Relaxed structures: R-3m Sb(0001) on Fm-3m Pd(111)

3 cells of Sb(0001) on 7 of Pd(111), with [1-100] along [2-31]; the film is strained by −2.8% and −2.8% in the plane and +3.8% along its normal. The learned potential PET-MAD placed the film on the substrate, for up to three pairs of terminations. DFT then relaxed up to 6 Å on each side of the interface, with the rest of the substrate held and the rest of the film rigid, and the same atoms of each slab alone.

The strained slab of R-3m Sb(0001) alone (Sb24), relaxed in r2SCAN+rVV10:
24
Lattice="-1.3779 7.1597 0 -5.5115 -4.7731 0 0 0 26.88" pbc="T T F"
Sb -5.557 -0.031 6.741
Sb -1.426 0.77 6.745
Sb -4.181 3.948 6.746
Sb -3.261 -0.822 8.304
Sb -6.019 2.356 8.302
Sb -1.881 3.156 8.305
Sb -5.101 -2.417 10.713
Sb -3.721 1.563 10.711
Sb -2.346 5.539 10.713
Sb -5.561 -0.029 12.264
Sb -1.427 0.767 12.264
Sb -4.183 3.949 12.264
Sb -3.266 -0.824 14.607
Sb -6.022 2.358 14.607
Sb -1.888 3.154 14.607
Sb -5.105 -2.415 16.163
Sb -3.727 1.562 16.163
Sb -2.349 5.54 16.163
Sb -5.561 -0.023 18.578
Sb -1.427 0.773 18.578
Sb -4.183 3.955 18.578
Sb -3.266 -0.82 20.139
Sb -6.021 2.362 20.139
Sb -1.888 3.157 20.139
